Relaxed structures: R-3m SrZrN2(10-14) on Fm-3m Cs2PtCl6(110)

3 cells of SrZrN2(10-14) on 1 of Cs2PtCl6(110), with [20-2-1] along [1-10]; the film is strained by +1.5% and +0.4% in the plane and −0.2% along its normal. The learned potential PET-MAD placed the film on the substrate, for up to three pairs of terminations. DFT then relaxed up to 6 Å on each side of the interface, with the rest of the substrate held and the rest of the film rigid, and the same atoms of each slab alone.

The interface (36 Cl, 12 Cs, 60 N, 6 Pt, 30 Sr and 30 Zr atoms), relaxed in r2SCAN+rVV10:
174
Lattice="7.1792 0 0 0 10.153 0 0 0 60.48" pbc="T T F"
Cl 1.934 5.071 7.245
Cl 5.24 5.074 7.241
Cs 0.004 2.634 8.904
Cl 3.589 2.735 8.884
Pt 3.588 5.075 8.885
Cl 3.586 7.416 8.881
Cs 0 7.516 8.908
Cl 1.934 5.073 10.555
Cl 5.246 5.074 10.552
Cl 1.645 10.152 10.8
Cl 5.535 10.151 10.801
Pt 0.001 0.001 12.468
Cl 0 2.339 12.468
Cs 3.59 2.548 12.48
Cs 3.593 7.604 12.477
Cl 0 7.816 12.471
Cl 1.654 0 14.125
Cl 5.526 0 14.125
Cl 1.936 5.077 14.407
Cl 5.243 5.077 14.407
Cs 0 2.538 16.061
Cl 3.59 2.738 16.061
Pt 3.59 5.077 16.061
Cl 3.59 7.415 16.061
Cs 0 7.615 16.061
Cl 1.936 5.077 17.715
Cl 5.243 5.077 17.715
Cl 1.654 0 17.997
Cl 5.526 0 17.997
Pt 0 0 19.651
Cl 0 2.339 19.651
Cs 3.59 2.538 19.651
Cs 3.59 7.615 19.651
Cl 0 7.814 19.651
Cl 1.654 0 21.304
Cl 5.526 0 21.304
Cl 1.936 5.077 21.587
Cl 5.243 5.077 21.587
Cl 3.591 2.742 23.247
Pt 3.59 5.079 23.243
Cl 3.591 7.416 23.246
Cs 0.003 2.516 23.264
Cs 0.004 7.642 23.264
Cl 1.937 5.081 24.909
Cl 5.235 5.082 24.912
Cl 1.68 0.007 25.107
Cl 5.536 0.001 25.06
Pt 7.175 0.012 26.678
Cs 3.589 2.503 26.774
Cs 3.578 7.667 26.781
Cl 6.906 3.326 28.171
Cl 6.937 6.87 28.173
Cl 5.515 0.015 28.295
Cl 1.552 0.024 28.404
Sr 6.652 5.1 30.385
Sr 6.716 1.704 30.476
Sr 6.722 8.495 30.477
N 4.434 3.409 31.081
N 4.436 6.798 31.08
N 4.426 0.029 31.156
Zr 3.048 1.714 31.34
Zr 3.037 5.105 31.328
Zr 3.05 8.495 31.34
N 1.49 0.026 31.449
N 1.5 3.41 31.388
N 1.502 6.798 31.389
N 2.977 1.732 33.429
N 2.975 5.105 33.412
N 2.978 8.479 33.429
Sr 5.102 0.027 33.511
Zr 1.345 3.411 33.532
Sr 5.102 3.415 33.481
Zr 1.346 6.794 33.532
Sr 5.103 6.793 33.481
Zr 1.351 0.026 33.551
N 7.078 1.723 33.771
N 7.08 5.103 33.774
N 7.079 8.483 33.771
N 1.337 0.028 35.836
N 1.337 3.412 35.836
N 1.337 6.796 35.836
Sr 3.386 1.727 35.996
Zr 6.984 1.709 35.985
Sr 3.386 5.111 35.996
Zr 6.984 5.093 35.985
Sr 3.386 8.495 35.996
Zr 6.984 8.478 35.985
N 5.43 0.048 36.154
N 5.43 3.433 36.154
N 5.43 6.817 36.154
N 6.889 1.72 38.269
N 6.889 5.104 38.269
N 6.889 8.489 38.269
Sr 1.758 0.035 38.429
Zr 5.356 0.017 38.418
Sr 1.758 3.419 38.429
Zr 5.356 3.401 38.418
Sr 1.758 6.803 38.429
Zr 5.356 6.786 38.418
N 3.802 1.74 38.586
N 3.802 5.125 38.586
N 3.802 8.509 38.586
N 5.26 0.028 40.701
N 5.26 3.412 40.701
N 5.26 6.796 40.701
Sr 0.13 1.727 40.861
Zr 3.728 1.709 40.85
Sr 0.13 5.111 40.861
Zr 3.728 5.093 40.85
Sr 0.13 8.495 40.861
Zr 3.728 8.478 40.85
N 2.174 0.048 41.019
N 2.174 3.433 41.019
N 2.174 6.817 41.019
N 3.632 1.72 43.134
N 3.632 5.104 43.134
N 3.632 8.489 43.134
Zr 2.1 0.017 43.283
Sr 5.681 0.035 43.294
Zr 2.1 3.401 43.283
Sr 5.681 3.419 43.294
Zr 2.1 6.786 43.283
Sr 5.681 6.803 43.294
N 0.546 1.74 43.452
N 0.546 5.125 43.452
N 0.546 8.509 43.452
N 2.004 0.028 45.566
N 2.004 3.412 45.566
N 2.004 6.796 45.566
Zr 0.472 1.709 45.715
Sr 4.053 1.727 45.727
Zr 0.472 5.093 45.715
Sr 4.053 5.111 45.727
Zr 0.472 8.478 45.715
Sr 4.053 8.495 45.727
N 6.097 0.048 45.884
N 6.097 3.433 45.884
N 6.097 6.817 45.884
N 0.376 1.72 47.999
N 0.376 5.104 47.999
N 0.376 8.489 47.999
Zr 6.023 0.017 48.148
Zr 6.023 3.401 48.148
Zr 6.023 6.786 48.148
Sr 2.425 0.035 48.159
Sr 2.425 3.419 48.159
Sr 2.425 6.803 48.159
N 4.469 1.74 48.317
N 4.469 5.125 48.317
N 4.469 8.509 48.317
N 5.923 0.033 50.447
N 5.923 3.418 50.447
N 5.923 6.802 50.447
Sr 0.749 1.721 50.562
Zr 4.452 1.724 50.596
Sr 0.749 5.106 50.562
Zr 4.452 5.108 50.596
Sr 0.749 8.49 50.562
Zr 4.452 8.492 50.596
N 2.823 0.035 50.715
N 2.823 3.42 50.715
N 2.823 6.804 50.715
Zr 2.696 0.031 52.789
N 4.286 1.724 52.786
Zr 2.696 3.416 52.789
N 4.286 5.109 52.786
Zr 2.696 6.8 52.789
N 4.286 8.493 52.786
N 1.247 1.721 52.995
N 1.247 5.105 52.995
N 1.247 8.489 52.995
Sr 6.288 0.029 53.203
Sr 6.288 3.414 53.203
Sr 6.288 6.798 53.203

The strained slab of R-3m SrZrN2(10-14) alone (60 N, 30 Sr and 30 Zr atoms), relaxed in r2SCAN+rVV10:
120
Lattice="7.1792 0 0 0 10.153 0 0 0 35.84" pbc="T T F"
Sr 6.738 1.721 6.786
Sr 6.737 5.105 6.786
Sr 6.738 8.489 6.786
N 4.559 0.029 6.99
N 4.559 3.413 6.99
N 4.559 6.798 6.99
N 1.527 0.028 7.204
Zr 3.133 1.725 7.197
N 1.527 3.412 7.204
Zr 3.131 5.11 7.197
N 1.527 6.796 7.204
Zr 3.133 8.494 7.197
N 2.996 1.725 9.268
N 2.996 5.109 9.267
N 2.996 8.494 9.267
Zr 1.382 0.028 9.384
Sr 5.085 0.03 9.42
Zr 1.382 3.412 9.384
Sr 5.085 3.415 9.42
Zr 1.382 6.796 9.384
Sr 5.085 6.799 9.42
N 7.089 1.722 9.54
N 7.088 5.106 9.54
N 7.089 8.491 9.54
N 1.348 0.031 11.68
N 1.348 3.416 11.68
N 1.348 6.8 11.68
Sr 3.398 1.73 11.84
Zr 6.995 1.713 11.829
Sr 3.398 5.115 11.84
Zr 6.995 5.097 11.829
Sr 3.398 8.499 11.84
Zr 6.995 8.481 11.829
N 5.441 0.052 11.998
N 5.441 3.436 11.998
N 5.441 6.82 11.998
N 6.9 1.723 14.113
N 6.9 5.108 14.113
N 6.9 8.492 14.113
Sr 1.77 0.038 14.273
Zr 5.367 0.02 14.262
Sr 1.77 3.422 14.273
Zr 5.367 3.405 14.262
Sr 1.77 6.807 14.273
Zr 5.367 6.789 14.262
N 3.813 1.744 14.43
N 3.813 5.128 14.43
N 3.813 8.512 14.43
N 5.272 0.031 16.545
N 5.272 3.416 16.545
N 5.272 6.8 16.545
Sr 0.141 1.73 16.705
Zr 3.739 1.713 16.694
Sr 0.141 5.115 16.705
Zr 3.739 5.097 16.694
Sr 0.141 8.499 16.705
Zr 3.739 8.481 16.694
N 2.185 0.052 16.863
N 2.185 3.436 16.863
N 2.185 6.82 16.863
N 3.643 1.723 18.978
N 3.643 5.108 18.978
N 3.643 8.492 18.978
Zr 2.111 0.02 19.127
Sr 5.693 0.038 19.138
Zr 2.111 3.405 19.127
Sr 5.693 3.422 19.138
Zr 2.111 6.789 19.127
Sr 5.693 6.807 19.138
N 0.557 1.744 19.296
N 0.557 5.128 19.296
N 0.557 8.512 19.296
N 2.015 0.031 21.411
N 2.015 3.416 21.411
N 2.015 6.8 21.411
Zr 0.483 1.713 21.56
Sr 4.064 1.73 21.571
Zr 0.483 5.097 21.56
Sr 4.064 5.115 21.571
Zr 0.483 8.481 21.56
Sr 4.064 8.499 21.571
N 6.108 0.052 21.728
N 6.108 3.436 21.728
N 6.108 6.82 21.728
N 0.387 1.723 23.843
N 0.387 5.108 23.843
N 0.387 8.492 23.843
Sr 2.436 0.038 24.003
Zr 6.034 0.02 23.992
Sr 2.436 3.422 24.003
Zr 6.034 3.405 23.992
Sr 2.436 6.807 24.003
Zr 6.034 6.789 23.992
N 4.48 1.744 24.161
N 4.48 5.128 24.161
N 4.48 8.512 24.161
N 5.935 0.037 26.291
N 5.935 3.421 26.291
N 5.935 6.806 26.291
Sr 0.76 1.725 26.406
Zr 4.463 1.727 26.44
Sr 0.76 5.109 26.406
Zr 4.463 5.112 26.44
Sr 0.76 8.493 26.406
Zr 4.463 8.496 26.44
N 2.834 0.039 26.559
N 2.834 3.423 26.559
N 2.834 6.808 26.559
Zr 2.708 0.035 28.634
N 4.297 1.728 28.63
Zr 2.708 3.419 28.634
N 4.297 5.112 28.63
Zr 2.708 6.803 28.634
N 4.297 8.496 28.63
N 1.258 1.724 28.839
N 1.258 5.109 28.839
N 1.258 8.493 28.839
Sr 6.299 0.033 29.047
Sr 6.299 3.417 29.047
Sr 6.299 6.801 29.047
